Relaxed structures from a DFT study of a free-standing (101) film of 6 cation layers cut from tetragonal (P42/nmc) HfO2; indexed on a 3.6 × 3.6 × 5.2 Å cell, 1×2 cell, bare, doped with 2 Al for Hf and 1 O vacancy per 89 Å² cell

They can include metastable forms, forms that only their symmetry keeps from distorting, and reference structures, such as a clean host or a free molecule. Many lattices were held, and may come from another functional. Learned potentials proposed many of the starting structures, and made any amorphous part.

A film (2 Al, 46 Hf and 95 O atoms), relaxed in r2SCAN+rVV10:
143
Lattice="7.1306 0 0 7.1306 12.539 0 0 0 31.2" pbc="T T F"
O 0.37 0.055 7.002
O 10.196 6.031 7.069
O 7.152 6.546 7.277
O 3.569 0.319 7.375
O 5.649 9.908 7.422
O 9.105 10.208 7.372
O 8.614 3.48 7.481
O 5.204 3.51 7.65
Hf 1.595 1.256 7.96
Hf 10.945 10.73 7.986
Hf 3.271 4.421 8.15
Hf 6.961 4.66 8.13
Hf 9.09 7.402 8.099
O 10.851 8.423 8.097
Hf 7.383 10.907 8.133
Hf 5.675 7.839 8.214
Hf 5.008 1.468 8.381
O 7.484 8.641 8.749
O 12.593 12.048 8.89
O 7.028 1.82 8.996
O 3.229 2.324 8.99
O 5.338 5.907 8.956
O 8.772 5.605 9.1
O 8.84 12.181 9.217
O 10.917 10.451 9.972
O 6.851 4.156 10.091
O 3.603 4.53 10.231
O 9.276 7.857 10.3
O 5.474 8.211 10.259
O 7.098 10.675 10.307
O 5.032 1.491 10.518
Hf 7.424 8.698 10.94
Hf 12.359 11.771 10.919
O 1.669 1.546 11.042
Hf 5.492 5.523 11.016
Hf 6.902 2.354 11.058
Hf 3.374 2.659 11.146
Hf 9.167 5.787 11.167
O 7.246 6.539 11.216
Hf 8.681 11.973 11.224
Hf 10.89 8.817 11.258
O 3.86 6.643 11.71
O 9.038 9.955 11.839
O 6.814 0.211 11.862
O 10.639 12.307 11.915
O 5.26 3.667 11.971
O 8.959 3.933 11.983
O 12.376 10.083 12.141
O 7.302 8.494 13.001
O 3.421 2.166 13.141
O 7.144 2.452 13.177
O 5.631 5.866 13.331
O 9.015 6.226 13.271
O 10.657 8.621 13.32
O 8.659 12.008 13.499
Hf 8.788 9.755 13.933
Hf 3.369 0.34 14.018
Hf 9.021 3.513 14.037
Hf 3.8 6.642 14
O 12.399 12.041 13.975
Hf 6.997 0.597 14.087
Hf 5.554 3.729 14.068
O 3.642 4.527 14.238
Hf 7.31 6.796 14.224
Hf 12.303 9.934 14.194
O 7.356 4.583 14.638
O 10.443 10.678 14.825
O 1.704 1.689 14.922
O 5.4 1.861 14.932
O 5.441 7.904 14.851
O 7.093 10.349 14.902
O 8.768 8.111 15.151
O 7.147 0.19 16.104
O 3.455 0.366 16.134
O 10.673 6.512 16.056
O 5.378 4.181 16.224
O 9.112 3.915 16.344
O 7.192 6.565 16.277
O 12.286 9.968 16.46
Hf 5.432 1.512 16.943
Hf 5.281 7.769 16.893
Hf 1.866 1.604 17.03
Hf 7.266 4.644 17.044
O 8.88 9.98 16.965
Hf 7.022 10.896 17.019
Hf 10.599 11.059 17.029
O 7.149 2.52 17.192
Hf 3.675 4.753 17.191
Hf 8.828 7.839 17.237
O 3.739 2.491 17.558
O 12.431 12.205 17.728
O 6.906 8.564 17.837
O 10.759 8.293 17.914
O 5.269 6.074 17.992
O 8.844 12.301 18.011
O 8.917 5.871 18.18
O 6.833 4.395 19.043
O 11.021 10.629 18.993
O 1.774 2.277 19.089
O 6.89 10.807 19.1
O 3.779 4.477 19.218
O 5.558 1.691 19.279
O 8.84 8.356 19.41
Hf 12.391 12.039 19.838
Al 8.865 12.208 19.801
Hf 3.724 2.497 19.854
O 3.36 0.42 19.985
Hf 5.391 5.646 19.98
Al 8.95 5.702 19.999
O 5.341 7.831 20.03
Hf 10.685 8.915 19.972
Hf 7.034 8.988 19.99
Hf 7.261 2.701 20.145
O 0.258 0.438 20.586
O 7.453 6.503 20.69
O 10.392 6.525 20.748
O 9.022 10.658 20.727
O 8.75 4.193 20.948
O 5.405 3.614 20.975
O 12.468 10.185 20.98
O 5.114 0.102 21.867
O 3.25 2.343 21.855
O 5.433 5.845 22.102
O 7.476 8.869 22.104
O 7.374 2.483 22.228
O 10.444 8.88 22.163
Hf 8.931 10.42 22.647
Hf 6.872 0.55 22.675
Hf 10.821 6.838 22.703
Hf 7.146 6.872 22.671
O 8.869 12.469 22.735
Hf 5.543 3.773 22.946
Hf 12.369 9.926 22.919
Hf 9.061 3.666 22.975
Hf 3.525 0.86 23.181
O 3.68 4.69 23.386
O 8.982 6.783 23.419
O 6.896 11.062 23.403
O 7.244 4.732 23.507
O 5.387 7.953 23.517
O 10.801 11.058 23.575
O 5.39 1.81 23.744
O 2.383 2.155 24.198

A film (2 Al, 46 Hf and 95 O atoms), relaxed in r2SCAN+rVV10:
143
Lattice="7.1306 0 0 7.1306 12.539 0 0 0 30.7" pbc="T T F"
O 10.171 6.232 7
O 7.078 6.65 7.158
O 7.712 12.418 7.197
O 8.712 3.763 7.408
O 3.707 0.163 7.501
O 5.291 3.549 7.472
O 9.016 9.812 7.457
O 12.708 9.9 7.513
Hf 3.39 4.545 7.973
Hf 7.024 4.706 7.996
Hf 9.019 7.577 7.978
Hf 5.63 7.813 8.193
Hf 10.817 10.613 8.17
Hf 1.834 1.018 8.273
Hf 5.177 1.472 8.334
Hf 7.33 10.779 8.261
O 10.827 8.413 8.357
O 7.164 1.925 8.782
O 3.396 2.405 8.768
O 5.219 5.876 8.766
O 7.336 8.555 8.931
O 8.644 5.828 9.063
O 12.798 12.081 9.078
O 9.138 11.769 9.234
O 6.692 4.204 9.978
O 3.504 4.607 10.063
O 11.157 10.328 10.121
O 5.21 1.749 10.416
O 5.381 7.879 10.37
O 7.264 10.583 10.442
O 1.858 1.457 10.507
O 9.145 7.923 10.522
Hf 7.174 2.413 10.839
Hf 5.357 5.632 10.818
Hf 3.501 2.729 10.958
Hf 9.058 5.82 11.061
Hf 7.227 8.599 11.126
Hf 12.558 11.677 11.071
Hf 8.854 11.888 11.301
O 7.139 6.419 11.411
Hf 10.824 8.715 11.372
O 8.78 3.813 11.624
O 7.043 0.327 11.654
O 10.798 12.447 11.722
O 10.852 6.561 11.818
O 4.942 3.946 12.018
O 12.655 9.784 12.118
O 9.292 10.055 12.114
O 3.211 2.245 12.963
O 6.998 2.548 12.957
O 7.712 8.285 13.098
O 8.949 5.806 13.331
O 8.842 12.37 13.394
O 10.801 8.518 13.48
O 12.582 12.058 13.465
O 5.438 5.887 13.648
Hf 8.861 3.615 13.704
Hf 3.635 0.436 13.849
Hf 7.098 0.697 13.931
Hf 5.425 3.771 14.018
Hf 10.717 6.568 14.127
Hf 12.468 9.973 14.144
Hf 8.98 9.57 14.179
Hf 7.23 6.634 14.375
O 7.242 4.486 14.645
O 7.236 10.541 14.6
O 10.68 10.836 14.587
O 5.24 1.815 14.709
O 3.439 4.362 14.67
O 1.408 1.992 14.903
O 5.846 8.138 14.872
O 8.989 7.689 15.276
O 6.924 0.265 15.95
O 3.397 0.464 15.907
O 4.156 6.438 16.094
O 9.029 10.093 16.273
O 5.395 3.886 16.356
O 6.809 6.315 16.401
O 12.468 10.134 16.398
O 8.684 3.92 16.74
Hf 5.276 1.656 16.815
Hf 7.268 10.946 16.783
Hf 1.689 1.678 16.877
Al 7.002 4.584 16.889
Hf 3.413 4.686 16.888
Hf 5.488 7.93 16.851
Hf 10.672 11.162 16.858
Al 9.022 7.948 17.133
O 3.494 2.532 17.436
O 10.709 8.593 17.491
O 7.36 8.702 17.458
O 7.018 2.268 17.591
O 9.262 6.235 17.734
O 8.847 12.252 17.666
O 12.163 12.392 17.753
O 6.817 4.7 18.709
O 6.977 10.883 18.81
O 3.875 4.703 18.93
O 10.533 10.804 18.944
O 5.509 7.826 19.037
O 1.725 1.795 19.176
O 5.26 1.924 19.261
O 8.97 8.16 19.359
Hf 10.875 8.876 19.61
Hf 3.464 2.714 19.691
Hf 7.075 2.8 19.724
Hf 9.122 5.939 19.728
Hf 7.174 9.039 19.776
Hf 8.824 12.141 19.772
Hf 12.361 12.074 19.754
Hf 5.487 5.79 20.041
O 3.47 0.446 20.355
O 6.996 0.429 20.353
O 8.911 4.019 20.422
O 10.83 6.799 20.441
O 7.329 6.587 20.504
O 12.459 10.1 20.502
O 8.543 10.339 20.71
O 5.604 3.956 20.843
O 3.566 2.6 21.698
O 10.565 8.977 21.685
O 7.424 2.477 21.818
O 6.928 8.722 21.86
O 12.346 12.218 21.95
O 8.819 12.432 22.027
O 9.157 5.931 22.108
O 5.43 6.215 22.128
Hf 6.937 0.589 22.495
Hf 3.436 0.721 22.633
Hf 7.41 6.806 22.592
Hf 12.353 10.044 22.646
Hf 9.095 3.696 22.659
Hf 10.766 7.192 22.652
Hf 8.81 10.082 22.688
Hf 5.47 3.722 22.842
O 7.246 4.707 23.346
O 7.029 10.995 23.303
O 10.549 11.034 23.32
O 5.438 1.769 23.441
O 3.748 4.527 23.448
O 8.878 8.108 23.455
O 2.184 1.942 23.679
O 4.897 8.375 23.7

A film (2 Al, 46 Hf and 95 O atoms), relaxed in r2SCAN+rVV10:
143
Lattice="7.1306 0 0 7.1306 12.539 0 0 0 30.5" pbc="T T F"
O 0.446 0.024 6.998
O 10.263 6.343 6.995
O 3.654 0.255 7.208
O 7.011 6.547 7.175
O 8.725 3.655 7.345
O 5.233 3.607 7.373
O 9.087 9.879 7.359
O 12.572 9.87 7.376
Hf 6.995 4.632 7.938
Hf 3.37 4.607 7.987
Hf 9.03 7.598 8.035
Hf 7.297 10.849 8.017
Hf 10.815 10.865 7.959
Hf 1.661 1.279 8.053
Hf 5.114 1.506 8.127
Hf 5.562 7.771 8.138
O 7.036 2.074 8.657
O 3.39 2.364 8.675
O 10.778 8.364 8.693
O 7.284 8.626 8.69
O 5.149 5.842 8.806
O 12.682 12.105 8.805
O 8.763 5.755 8.953
O 9.031 11.981 8.975
O 6.856 4.314 9.934
O 10.976 10.573 9.953
O 3.477 4.455 10.08
O 7.181 10.686 10.123
O 5.187 1.628 10.283
O 5.491 7.9 10.303
O 1.707 1.594 10.354
O 8.973 7.866 10.355
Hf 7.03 2.494 10.859
Hf 3.44 2.576 10.897
Hf 5.352 5.611 10.869
Hf 10.767 8.747 10.909
Hf 7.247 8.791 10.947
Hf 12.461 11.862 10.854
Hf 8.976 5.706 10.999
Hf 8.829 11.938 11.022
O 3.554 0.127 11.535
O 7.049 0.272 11.523
O 10.757 6.573 11.526
O 7.121 6.388 11.551
O 8.757 3.776 11.721
O 5.219 3.743 11.784
O 9.094 10.05 11.759
O 12.565 9.954 11.816
O 3.384 2.328 12.943
O 7.016 2.349 12.947
O 7.502 8.481 12.954
O 10.683 8.599 13.061
O 5.298 5.859 13.285
O 8.977 5.882 13.266
O 12.468 12.137 13.257
O 8.848 12.177 13.258
Hf 3.546 0.457 13.792
Hf 7.089 0.508 13.828
Hf 5.312 3.628 13.833
Hf 8.83 3.599 13.807
Hf 12.443 9.958 13.818
Hf 7.112 6.647 13.937
Hf 10.713 6.74 13.916
Hf 8.946 9.725 13.902
O 7.08 4.507 14.254
O 7.124 10.658 14.412
O 10.728 10.773 14.423
O 3.488 4.394 14.487
O 5.584 8.085 14.577
O 5.223 1.746 14.693
O 1.594 1.78 14.731
O 9.018 7.845 14.989
O 3.379 0.314 15.846
O 6.995 0.271 15.906
O 4.116 6.478 15.921
O 6.801 6.359 16.033
O 8.976 10.222 15.996
O 8.662 4.058 16.133
O 5.385 3.903 16.196
O 12.481 10.065 16.239
Al 7.001 4.647 16.592
Hf 3.4 4.702 16.616
Hf 5.485 7.936 16.61
Hf 1.686 1.445 16.732
Hf 7.223 10.892 16.662
Hf 5.305 1.659 16.763
Al 9.02 7.921 16.805
Hf 10.69 11.007 16.755
O 3.4 2.533 17.209
O 7.401 8.664 17.229
O 7.125 2.379 17.346
O 10.631 8.686 17.292
O 9.233 6.247 17.503
O 8.81 12.118 17.637
O 12.166 12.357 17.657
O 6.89 4.772 18.433
O 3.88 4.697 18.685
O 6.814 10.728 18.663
O 5.468 7.796 18.786
O 5.29 2.089 18.927
O 10.581 10.772 18.902
O 1.72 1.717 19.001
O 8.974 8.133 19.25
Hf 3.449 2.721 19.411
Hf 7.124 2.841 19.466
Hf 9.068 5.954 19.486
Hf 10.861 8.79 19.485
Hf 12.376 11.868 19.634
Hf 7.176 8.95 19.659
Hf 8.917 12.145 19.721
Hf 5.485 5.77 19.759
O 8.884 4.004 20.111
O 6.967 0.344 20.187
O 3.574 0.551 20.159
O 10.828 6.713 20.249
O 7.279 6.645 20.259
O 12.444 9.943 20.452
O 5.735 3.966 20.615
O 8.505 10.343 20.575
O 3.6 2.767 21.45
O 10.496 8.836 21.544
O 7.532 2.427 21.595
O 7.026 8.675 21.742
O 9.066 5.878 21.811
O 12.279 12.13 21.821
O 5.458 6.125 21.874
O 8.901 12.522 21.877
Hf 6.932 0.509 22.267
Hf 3.527 0.921 22.374
Hf 9.006 3.714 22.402
Hf 7.386 6.774 22.411
Hf 10.772 6.967 22.507
Hf 5.423 3.833 22.589
Hf 8.802 9.898 22.558
Hf 12.266 9.947 22.562
O 5.436 1.816 23.115
O 7.035 10.97 23.098
O 7.219 4.672 23.179
O 3.736 4.769 23.198
O 10.518 10.781 23.24
O 8.881 7.94 23.363
O 2.344 2.104 23.505
O 4.952 8.177 23.492

A film (2 Al, 46 Hf and 95 O atoms), relaxed in r2SCAN+rVV10:
143
Lattice="7.1306 0 0 7.1306 12.539 0 0 0 31" pbc="T T F"
O 10.316 6.448 6.987
O 7.603 12.392 7.051
O 3.521 0.373 7.252
O 8.696 4.079 7.348
O 5.025 3.746 7.393
O 7.095 6.703 7.356
O 9.173 9.846 7.469
O 12.594 9.872 7.636
Hf 9.067 7.633 7.935
Hf 6.853 4.576 7.957
Hf 1.59 1.222 8.067
O 6.962 2.257 8.069
Hf 3.294 4.754 8.114
Hf 7.393 10.789 8.141
Hf 10.838 11.027 8.119
Hf 5.005 1.672 8.18
Hf 5.645 7.841 8.367
O 3.19 2.478 8.704
O 5.2 5.886 8.865
O 12.474 12.271 8.924
O 10.747 8.2 8.999
O 7.432 8.681 9.001
O 9.038 11.978 9.076
O 8.973 6.042 9.211
O 6.88 4.294 9.939
O 10.939 10.538 10.076
O 5.201 2.045 10.218
O 7.093 10.897 10.219
O 1.417 1.679 10.265
O 3.583 4.506 10.274
O 5.61 7.857 10.5
Hf 3.256 2.537 10.895
Hf 5.435 5.608 10.899
Hf 12.33 11.9 10.996
O 8.979 7.919 11.135
Hf 10.889 8.738 11.058
Hf 7.244 9.015 11.142
Hf 8.655 12.17 11.143
O 3.445 0.372 11.221
Hf 6.926 2.652 11.205
Hf 9.121 5.809 11.22
O 6.835 0.49 11.665
O 8.76 3.791 11.775
O 7.149 6.16 11.897
O 3.855 6.553 11.859
O 12.556 10.077 11.91
O 8.864 10.27 11.932
O 5.435 3.906 12.114
O 3.332 2.325 12.951
O 6.946 8.584 13.18
O 10.829 8.788 13.168
O 7.201 2.455 13.258
O 12.259 12.18 13.324
O 8.817 12.531 13.265
O 9.122 5.798 13.469
Hf 9.016 3.563 13.869
Hf 8.897 9.999 13.937
Hf 6.881 0.506 13.982
O 5.439 5.87 14.013
Hf 7.329 6.729 14.007
Hf 10.824 6.936 14.126
Hf 12.424 9.927 14.082
Hf 3.463 0.626 14.182
Hf 5.522 3.753 14.157
O 7.167 10.892 14.425
O 8.942 8.13 14.647
O 10.505 10.948 14.626
O 5.225 1.813 14.712
O 3.551 4.236 14.866
O 7.385 4.401 14.886
O 1.936 1.912 15.161
O 5.162 8.15 15.177
O 6.845 0.387 15.991
O 10.268 6.579 16.07
O 7.497 6.664 16.084
O 12.47 10.522 16.091
O 3.827 0.399 16.165
O 5.439 3.672 16.428
O 8.884 10.082 16.406
Hf 8.892 8.021 16.772
Hf 5.396 1.604 16.915
Hf 3.739 4.785 16.917
Hf 10.706 11.059 16.927
Al 1.837 1.723 16.964
Hf 7.038 4.83 16.984
Al 5.355 7.898 16.984
Hf 7.09 11.082 16.981
O 5.35 6.072 17.242
O 3.322 2.627 17.517
O 7.485 2.619 17.478
O 6.852 8.844 17.476
O 10.943 8.751 17.529
O 8.852 12.509 17.515
O 8.963 5.064 17.679
O 12.55 12.197 17.919
O 8.838 7.692 18.789
O 5.412 2.115 18.953
O 7.454 10.86 19.044
O 10.359 10.85 18.971
O 3.873 4.746 19.098
O 6.898 4.745 19.092
O 5.447 7.579 19.343
O 1.819 1.756 19.468
Hf 9.013 5.71 19.614
Hf 8.939 12.252 19.615
Hf 10.714 8.806 19.711
Hf 3.634 2.704 19.798
Hf 7.112 8.816 19.78
Hf 7.168 2.725 19.861
O 12.477 9.9 19.927
Hf 12.528 11.873 19.897
Hf 5.369 5.766 20.186
O 3.766 0.464 20.355
O 6.987 0.526 20.42
O 10.503 6.778 20.614
O 8.969 3.991 20.656
O 8.902 9.383 20.686
O 7.473 6.56 20.757
O 5.385 3.718 20.922
O 8.935 11.924 21.659
O 3.397 2.383 21.833
O 11.036 8.975 21.822
O 6.731 8.739 21.941
O 7.404 2.454 21.956
O 12.498 11.742 21.983
O 5.35 6.121 22.213
Hf 3.539 0.397 22.564
Hf 7.236 0.441 22.582
O 9.237 5.704 22.715
Hf 7.402 6.649 22.741
Hf 8.924 9.992 22.652
Hf 9.09 3.624 22.755
Hf 10.766 7.185 22.769
Hf 5.435 3.404 22.914
Hf 12.519 9.862 23.019
O 5.423 1.377 23.319
O 7.109 4.578 23.412
O 8.889 8.069 23.382
O 1.837 1.139 23.517
O 7.271 10.914 23.471
O 10.562 10.954 23.466
O 3.746 3.953 23.751
O 4.903 8.179 24.013
